Relaxed structures: amorphous Ge19As15Se66

A learned potential made each cell by melting and quenching, and DFT then relaxed it at 0 K.

A cell of the glass, with its volume free (As14Ge19Se65), relaxed in r2SCAN+rVV10:
98
Lattice="14.2509 0 0 0 14.2509 0 0 0 14.2509" pbc="T T T"
Se 12.438 3.455 0.142
Se 2.18 9.999 0.108
Se 0.195 0.52 0.424
As 12.169 12.069 0.448
Se 8.392 3.697 0.664
Se 12.196 9.711 0.936
Se 8.44 9.653 1.04
Se 3.769 13.336 1.016
Se 10.129 6.662 1.106
Se 13.893 6.921 1.167
As 7.775 6.014 1.26
Ge 2.931 4.332 1.426
Se 4.337 2.372 1.452
Se 7.62 13.304 1.819
Ge 13.411 4.704 1.917
Se 4.103 6.378 1.994
Ge 2.733 11.346 1.967
Ge 9.005 11.479 2.414
As 2.939 0.774 2.623
Se 10.877 1.512 2.688
Se 11.21 12.387 2.659
Se 1.143 3.789 2.869
Se 4.598 10.437 3.138
Ge 8.827 0.495 3.246
Se 0.796 11.935 3.172
As 10.147 3.671 3.596
Se 1.442 8.195 3.63
Se 7.396 2.368 3.652
Se 7.589 6.087 3.687
Se 12.406 4.54 4.06
Ge 5.206 5.997 4.055
Se 4.533 0.597 4.502
Se 8.518 10.643 4.562
Ge 3.399 9.068 4.668
As 0.406 10.072 4.748
Se 4.614 3.843 4.932
Se 10.877 7.733 4.945
As 10.864 10.145 5.141
Se 8.958 13.875 5.478
Ge 8.221 1.853 5.83
Se 4.892 7.621 5.761
Se 1.448 1.951 5.868
Se 3.614 13.231 5.953
Se 10.027 3.417 6.056
Se 5.449 11.759 6.093
Se 13.376 13.359 6.14
Se 12.088 1.138 6.185
Se 2.221 10.251 6.341
Ge 2.87 3.792 6.592
As 9.319 7.964 6.778
As 13.725 2.716 7.003
Se 1.623 5.737 7.119
Se 6.458 1.916 7.359
Se 10.479 9.977 7.505
Se 12.329 6.008 7.896
Se 10.049 6.305 8.341
Ge 6.14 11.728 8.398
Ge 13.612 13.419 8.463
Se 6.758 9.427 8.662
Se 8.247 12.846 8.716
Se 3.629 3.21 8.792
Se 0.332 1.438 9.019
Se 0.663 8.402 9.082
Ge 7.59 0.829 9.154
Se 0.947 11.865 9.183
Ge 2.358 5.122 9.333
Se 7.132 4.989 9.403
Se 9.607 1.988 9.63
As 13.447 10.207 9.648
Se 11.597 13.196 9.701
As 13.285 6.869 9.9
Se 4.373 12.321 9.908
Se 3.724 6.843 10.269
Se 0.472 4.749 10.719
Se 5.981 0.997 10.848
Se 13.04 1.984 10.792
Ge 8.495 3.683 10.88
Ge 6.176 9.48 10.965
As 3.821 10.225 11.05
Ge 5.689 5.771 11.09
Se 12.73 14.087 11.602
Se 10.344 4.96 11.708
Se 10.235 8.847 11.818
Se 13.845 10.531 12.012
Se 2.77 1.309 12.085
Se 7.186 11.342 12.06
Se 6.682 7.588 12.295
As 7.073 2.445 12.478
As 1.238 3.054 12.647
Se 5.311 4.065 12.723
Ge 12.328 8.97 12.952
Se 13.329 6.8 13.111
Ge 9.105 10.466 13.146
Se 10.265 12.505 13.243
Se 4.313 10.531 13.402
As 1.753 13.756 13.398
Se 2.373 5.037 13.515
Ge 10.403 4.678 14.082

A cell of the glass, with its volume free (As16Ge19Se67), relaxed in r2SCAN+rVV10:
102
Lattice="14.7222 0 0 0 14.7222 0 0 0 14.7222" pbc="T T T"
Se 0.946 11.291 0.179
Se 2.587 4.717 0.295
Se 6.159 6.091 0.489
As 12.461 4.353 0.768
As 6.199 2.483 0.909
Se 3.6 8.271 0.877
Se 9.016 9.816 0.903
Se 8.949 13.797 0.858
Ge 11.342 9.991 1.336
Se 12.016 12.273 1.289
Se 13.313 0.489 1.596
Se 11.445 6.326 1.736
Se 2.317 14.398 1.865
Se 0.503 7.45 2.12
Se 14.365 4.122 2.199
Se 8.645 5.533 2.623
Se 7.684 1.732 2.699
As 0.875 10.592 2.813
Se 3.226 10.917 2.855
Ge 13.06 7.372 3.107
Ge 0.31 14.461 3.053
Ge 13.247 2.285 3.167
Se 5.813 13.326 3.199
Se 11.858 9.364 3.58
Ge 3.502 13.191 3.59
Se 10.942 2.495 3.675
Se 3.987 2.055 3.984
As 6.782 4.705 3.988
Se 14.465 12.332 3.96
Ge 5.976 0.837 4.101
As 10.234 4.818 4.289
Ge 1.121 6.909 4.399
Se 2.643 5.114 4.528
Se 6.028 6.942 4.65
Se 0.059 1.389 4.754
Se 9.496 14.036 5.01
Se 13.639 6.485 5.23
Se 2.118 8.863 5.398
Se 8.391 4.052 5.649
Se 2.751 13.499 5.759
Se 9.113 10.56 5.916
As 4.247 6.179 6.06
As 7.861 12.71 6.235
Ge 3.721 1.056 6.345
Se 6.278 0.668 6.418
Se 5.056 3.911 6.586
Se 5.596 10.52 7.143
Ge 10.305 14.592 7.177
As 12.092 3.051 7.312
Se 12.592 13.976 7.312
Ge 1.113 8.768 7.551
Ge 7.804 9.714 7.647
Se 13.736 9.888 7.615
Se 11.319 6.585 7.943
Se 0.932 1.674 8.007
Se 9.994 2.071 7.973
Se 7.568 7.371 8.021
Ge 13.359 1.219 8.432
Se 0.481 6.629 8.424
Se 8.734 13.367 8.439
Se 6.455 4.161 8.494
Se 4.629 8.874 8.598
Ge 13.18 7.865 8.742
Se 12.074 4.661 9.112
Se 2.568 9.813 9.15
Se 1.275 12.993 9.464
Se 3.095 3.967 9.648
Se 4.009 0.445 9.786
Se 8.702 10.292 9.803
As 5.06 5.347 10.032
As 3.621 12.777 9.968
As 1.611 0.602 10.07
Ge 8.169 8.024 10.263
Se 13.025 0.661 10.745
Se 9.75 6.327 10.912
Se 12.668 8.329 11.03
As 14.661 9.627 11.436
As 14.28 2.607 11.493
Se 1.98 4.867 11.498
Se 6.138 4.196 11.87
Se 6.478 8.085 11.935
Se 12.228 3.539 12.336
Se 3.602 12.804 12.412
Se 7.994 1.165 12.453
Se 3.938 10.482 12.538
Se 10.542 11.786 12.506
Se 1.037 7.947 12.808
Ge 7.084 6.062 13.036
As 2.729 3.215 13.097
Se 9.436 6.19 13.235
Se 6.9 12.05 13.161
Se 13.211 5.356 13.444
Se 0.647 1.963 13.541
Ge 13.714 10.607 13.541
As 12.417 12.699 13.691
Ge 2.342 9.506 14.01
Ge 7.233 14.242 13.993
As 4.026 6.412 14.088
Se 8.236 2.708 14.192
Ge 8.966 11.79 14.299
Se 12.643 8.739 14.528
Se 5.205 0.529 14.72

A cell of the glass, with its volume free (As14Ge19Se65), relaxed in r2SCAN+rVV10:
98
Lattice="14.6135 0 0 0 14.6135 0 0 0 14.6135" pbc="T T T"
Se 4.595 6.531 0.071
As 5.524 10.772 0.123
Se 3.574 12.169 0.061
Se 11.351 1.811 0.454
Se 12.344 13.225 0.517
Se 1.248 6.865 0.901
Ge 11.66 11.102 1.243
As 3.257 8.121 1.369
As 10.375 14.448 1.42
Se 7.748 1.282 1.471
Se 4.365 1.104 1.645
Se 0.571 2.158 1.648
As 6.962 3.576 1.897
Se 13.231 9.419 1.873
Ge 4.014 13.382 2.053
Ge 2.394 1.314 2.938
Se 5.967 12.415 2.942
Se 10.089 11.389 3.006
Se 6.318 6.578 3.13
Se 10.239 7.355 3.28
Se 8.731 3.766 3.512
Se 12.522 4.427 3.526
Se 2.149 13.622 3.525
Se 10.99 0.758 3.567
Se 3.085 7.264 3.607
Ge 14.342 2.941 3.701
As 12.979 14.084 3.916
Se 13.701 10.289 4.004
Ge 8.406 6.038 4.08
Se 3.074 2.773 4.725
As 1.366 4.428 4.752
Ge 11.598 11.049 4.822
As 5.107 7.774 4.865
Se 14.15 1.102 5.248
Ge 5.261 12.323 5.212
Se 3.525 10.788 5.412
Ge 10.506 7.703 5.604
Se 8.467 13.403 5.691
Ge 12.666 4.719 5.908
Se 12.288 12.99 5.985
Se 4.812 14.547 5.958
Se 7.22 11.475 6.216
Se 4.677 5.901 6.358
Se 8.624 6.49 6.406
Se 12.618 7.039 6.41
Se 10.298 9.899 6.441
Se 10.828 3.515 6.815
Ge 6.958 0.162 6.946
Se 0.147 4.085 6.861
Se 7.536 2.438 7.059
Se 1.775 7.868 7.169
Se 13.67 10.266 7.705
Se 1.333 13.308 7.699
As 3.335 10.622 7.895
As 12.142 1.884 8.002
As 3.716 6.982 8.297
Se 10.348 0.391 8.545
Se 5.038 9.002 8.509
Ge 0.358 8.701 8.929
Se 4.765 12.295 8.921
Se 3.701 1.519 9.045
Ge 0.14 11.819 9.132
As 8.477 1.745 9.213
Ge 2.984 13.867 9.314
Se 7.17 14.313 9.279
Se 13.568 7.001 9.843
Se 12.406 3.151 10.042
As 14.437 1.928 10.313
Se 13.237 13.073 10.419
Se 1.122 3.966 10.525
Se 1.397 10.244 10.453
Se 10.663 9.714 10.616
Ge 3.08 2.749 11.018
Se 10.092 11.807 11.502
Se 2.432 13.176 11.49
Se 4.737 4.373 11.556
Ge 14.521 7.055 12.015
Se 2.243 7.351 11.955
Ge 0.175 13.559 12.205
Se 6.605 1.301 12.431
Se 7.218 9.018 12.411
Se 5.218 10.234 12.412
Se 14.269 1.242 12.625
Se 10.645 6.401 12.579
Ge 11.441 8.644 12.606
Se 10.346 1.542 12.958
Se 13.912 4.95 13.05
Se 3.009 1.706 13.135
Ge 8.592 10.865 13.067
Se 13.685 8.948 13.207
As 5.087 2.878 13.461
As 2.524 5.704 13.778
Ge 8.262 2.113 13.896
Se 0.306 12.23 14.039
Se 12.054 5.698 14.313
Se 7.977 4.411 14.43
Se 7.434 12.385 14.385
Se 10.173 9.552 14.504

A cell of the glass, with its volume free (As16Ge19Se67), relaxed in r2SCAN+rVV10:
102
Lattice="14.6685 0 0 0 14.6685 0 0 0 14.6685" pbc="T T T"
As 5.176 8.049 0.055
Se 4.984 11.404 0.083
Se 0.665 5.631 0.215
Se 13.665 9.574 0.216
Se 9.031 1.059 0.316
Se 14.352 13.319 0.312
As 5.684 0.528 0.735
Se 8.314 9.485 0.696
Se 3.336 14.53 0.938
Se 8.473 4.549 1.027
Se 11.98 3.692 1.46
Ge 14.664 11.296 1.529
As 6.694 13.05 1.636
Se 2.295 10.889 1.758
Se 13.233 1.782 2.026
Ge 8.234 2.436 2.121
Se 2.266 2.769 2.327
Se 4.887 8.219 2.447
Se 8.937 13.42 2.519
Se 5.977 1.883 2.695
Se 13.364 7.199 2.657
Ge 6.987 9.356 2.712
Se 2.43 4.992 3.103
Se 0.744 8.001 3.394
As 0.279 2.422 3.625
Se 5.442 12.709 3.638
Se 13.702 11.56 3.668
Se 8.559 7.945 3.884
As 13.222 5.166 4.021
Se 0.513 0.081 4.055
Se 9.547 2.358 4.082
As 7.26 11.29 4.298
Se 4.395 5.143 4.374
Ge 9.215 0.027 4.528
Se 10.979 5.561 4.844
Ge 14.651 9.725 4.865
Se 11.297 13.728 5.106
Ge 7.686 8.34 6.045
Se 6.098 10.113 6.047
Se 14.293 5.835 6.07
Se 2.836 1.995 6.204
As 7.614 4.797 6.212
Se 12.729 9.524 6.244
Se 1.893 10.18 6.197
Se 14.485 0.18 6.345
Se 7.683 14.49 6.327
Ge 4.04 4.019 6.45
As 14.399 2.636 6.796
As 12.031 5.45 7.013
Se 6.303 6.675 6.981
Se 6.133 3.203 7.218
Se 12.068 3.026 7.362
As 11.15 14.517 7.38
Se 9.58 8.42 7.493
Se 2.903 5.588 7.843
As 9.116 13.192 7.799
Se 9.237 4.648 8.031
Se 13.73 8.792 8.217
As 0.778 10.487 8.353
Se 12.756 13.016 8.416
Ge 2.464 1.58 8.549
Se 2.784 13.896 8.651
Se 0.279 2.268 9.113
As 8.776 6.789 9.095
Se 4.217 9.541 9.062
Se 2.071 8.933 9.75
Se 6.293 12.187 9.668
Se 8.925 14.488 9.866
Se 4.054 2.485 10.047
Ge 3.507 4.788 9.984
Se 10.949 6.78 10.19
Se 10.02 10.831 10.382
Se 5.516 6.01 10.463
Ge 11.869 12.351 10.505
Ge 8.327 12.429 10.891
As 4.927 10.738 11.018
As 2.721 13.301 10.971
Se 1.696 5.643 11.249
Se 13.758 11.225 11.458
Se 6.685 9.258 11.802
Se 1.155 0.163 12.041
Se 4.669 14.342 12.022
Se 10.48 3.373 12.233
Ge 10.334 5.727 12.213
Se 11.603 14.013 12.219
Se 6.766 2.968 12.479
Ge 6.32 5.282 12.564
Se 14.02 3.006 12.794
Se 8.277 6.616 13.04
Ge 1.39 4.206 13.11
Se 8.185 12.635 13.246
Ge 3.033 0.736 13.377
Ge 12.885 12.377 13.373
Se 3.415 3.082 13.616
Se 12.02 6.588 13.634
Ge 6.998 10.615 13.727
Ge 8.722 3.098 13.82
Se 2.995 8.359 13.767
As 2.732 10.709 14.051
Ge 13.232 4.643 14.347
Se 4.946 5.653 14.496
Se 11.645 10.728 14.568

A cell of the glass, with its volume free (As14Ge19Se65), relaxed in r2SCAN+rVV10:
98
Lattice="14.3507 0 0 0 14.3507 0 0 0 14.3507" pbc="T T T"
Ge 4.705 10.46 0.058
Se 5.028 0.641 0.153
Se 13.254 5.234 0.244
Se 13.552 1.218 0.676
As 5.406 2.95 0.683
Se 12.146 9.196 0.755
Se 1.51 8.267 0.875
Ge 0.113 3.378 1.104
Ge 11.067 4.833 1.06
As 10.189 10.548 1.105
Se 3.152 11.816 1.226
Se 10.545 2.557 1.425
Se 5.169 8.585 1.436
Se 8.634 8.731 1.361
Se 6.877 5.796 2.043
Ge 1.986 10.084 2.375
As 6.881 9.873 2.584
Se 2.126 0.421 2.844
Se 6.105 2.119 2.872
Ge 12.946 9.435 2.961
Se 0.094 11.266 3.239
Se 11.162 13.577 3.19
Se 0.538 3.934 3.344
Se 10.655 5.573 3.283
Ge 7.597 3.922 3.367
Se 14.034 7.394 3.53
As 9.948 3.288 3.64
Se 3.233 9.098 4.142
As 2.289 2.447 4.179
Se 12.875 0.419 4.332
Se 11.023 9.56 4.341
Se 5.173 13.211 4.343
Se 4.008 5.621 4.517
Se 2.811 13.281 4.512
Se 6.89 8.516 4.587
Se 8.335 12.108 4.738
Ge 10.725 11.866 4.822
As 5.087 3.764 5.618
Se 7.358 4.608 5.641
Se 12.746 4.399 5.714
Se 14.12 7.833 5.814
Ge 1.802 9.104 6.038
Ge 7.465 10.299 6.045
Se 1.115 1.437 6.052
Ge 11.756 0.306 6.437
Se 9.46 1.012 6.531
As 2.621 5.748 6.544
As 6.039 13.527 6.604
Se 1.136 11.211 6.894
Se 11.801 12.3 6.854
Ge 14.026 2.968 7.103
Se 9.112 9.298 7.425
Se 5.697 11.23 7.375
Se 4.064 0.267 7.518
Se 11.665 5.283 7.604
Se 3.126 7.906 7.593
Se 4.238 4.45 7.791
Se 12.737 1.387 8.303
Se 9.229 14.034 8.468
As 13.598 6.183 8.735
Se 0.759 4.264 8.77
As 2.171 11.389 9.059
Se 1.286 13.647 9.109
Se 6.871 2.59 9.231
Se 6.092 7.493 9.294
Ge 7.921 9.023 9.45
Ge 5.046 1.099 9.549
Se 12.815 9.304 9.753
Se 13.453 13.043 9.939
Ge 8.72 1.356 10.086
Ge 0.069 10.939 10.385
Se 10.203 3.161 10.529
Se 7.582 11.065 10.559
As 7.432 6.066 10.73
Se 9.319 7.628 10.736
Se 12.421 5.879 10.802
Se 3.575 2.437 10.897
Se 5.356 13.619 11.025
Se 13.643 2.282 11.381
Se 1.129 7.368 11.629
As 13.131 7.963 11.761
Se 8.561 0.044 12.081
Se 10.918 14.266 12.152
Se 3.915 9.758 12.285
Ge 3.927 0.609 12.395
As 11.443 2.262 12.435
Se 6.274 6.674 12.78
As 7.814 10.01 12.76
Se 0.159 10.883 12.776
Se 1.86 13.853 12.777
Ge 1.746 9.158 13.035
Se 10.002 10.913 13.055
Ge 0.649 1.483 13.158
Se 7.428 3.055 13.725
Se 9.907 5.985 13.698
Se 2.004 3.28 14.017
Se 6.624 11.78 14.017
Ge 7.652 5.351 14.184

A cell of the glass, with its volume free (As16Ge19Se67), relaxed in r2SCAN+rVV10:
102
Lattice="14.5856 0 0 0 14.5856 0 0 0 14.5856" pbc="T T T"
Se 0.855 10.943 0.14
Se 3.204 11.006 0.123
As 10.068 13.06 0.063
As 13.94 3.207 0.38
Se 5.449 2.04 0.604
Se 13.787 0.803 0.714
Se 9.657 7.931 0.703
Se 8.844 0.42 0.804
Se 8.395 11.555 0.94
Ge 13.171 7.226 1.514
Se 0.949 7.255 1.865
Se 12.711 9.521 1.979
Ge 0.508 9.601 2.075
Se 2.586 14.089 2.167
Se 4.703 8.249 2.363
Ge 3.245 11.824 2.357
Se 6.74 5.176 2.47
Se 5.386 1.468 2.92
Se 11.935 5.798 2.912
Se 5.514 11.772 3.014
Ge 9.376 0.464 3.102
Se 9.258 2.832 3.324
As 13.942 4.482 3.449
Se 11.505 14.045 3.365
Ge 6.93 3.141 3.683
Ge 5.019 6.279 3.671
Se 1.782 10.592 3.839
Se 3.15 4.957 3.92
Se 12.561 2.589 4.086
Se 7.817 9.374 4.114
As 5.386 9.653 4.201
Ge 2.142 14.493 4.442
Se 1.73 2.221 4.526
Se 8.195 13.727 4.705
As 1.684 6.762 5.067
Se 10.861 10.606 5.222
Ge 10.4 12.925 5.167
Se 0.016 13.711 5.217
Ge 14.245 1.488 5.372
Se 9.417 5.992 5.447
Se 14.528 5.184 5.622
Se 4.141 13.976 5.651
Ge 7.74 7.671 5.783
Se 5.534 6.89 5.934
Se 6.422 3.229 6
Se 14.572 8.897 6.046
Ge 8.475 4.234 6.751
Se 10.157 2.537 6.97
As 12.374 11.184 7.047
Se 11.348 13.473 7.249
Se 2.474 6.446 7.318
As 7.332 10.815 7.419
Se 13.679 2.117 7.597
Ge 3.719 0.419 7.742
Se 3.067 2.711 7.892
As 1.302 8.508 7.957
Se 8 8.58 7.974
Se 4.922 10.908 7.989
As 9.117 1.255 8.699
Ge 1.105 1.653 8.737
Se 11.23 9.872 8.724
Se 1.871 14.003 8.834
Se 5.808 0.176 8.872
Se 8.273 4.982 8.986
Se 0.132 11.253 9.134
Se 14.21 7.356 9.402
Se 7.51 2.866 9.613
Se 7.948 11.715 9.597
Ge 5.705 12.483 9.555
Ge 13.278 9.482 9.855
Se 10.937 1.331 10.328
Se 5.324 7.38 10.37
Se 2.268 5.519 10.741
Se 0.155 2.385 10.81
As 11.049 13.554 10.79
Se 3.913 1.758 11.323
Se 2.619 9.324 11.261
As 0.949 11.062 11.447
Se 10.582 8.01 11.497
As 7.299 7.838 11.567
Se 4.572 12.208 11.619
Ge 4.281 5.932 11.913
As 1.473 7.37 12.142
Se 13.544 9.903 12.167
Se 10.082 10.264 12.194
Se 12.98 13.792 12.181
As 1.814 1.887 12.41
Se 9.172 13.251 12.408
Se 5.909 4.303 12.501
Ge 4.119 14.319 12.626
Se 9.414 4.801 12.981
Se 12.458 3.091 13.102
Se 1.816 14.279 13.335
As 7.336 6.025 13.4
Se 6.452 9.27 13.363
Ge 10.672 6.742 13.507
As 11.986 0.781 13.716
Se 3.286 6.904 13.802
Se 13.016 6.416 13.86
Ge 8.661 9.741 14.036
Se 1.627 3.557 14.076
Se 5.893 14.524 14.19
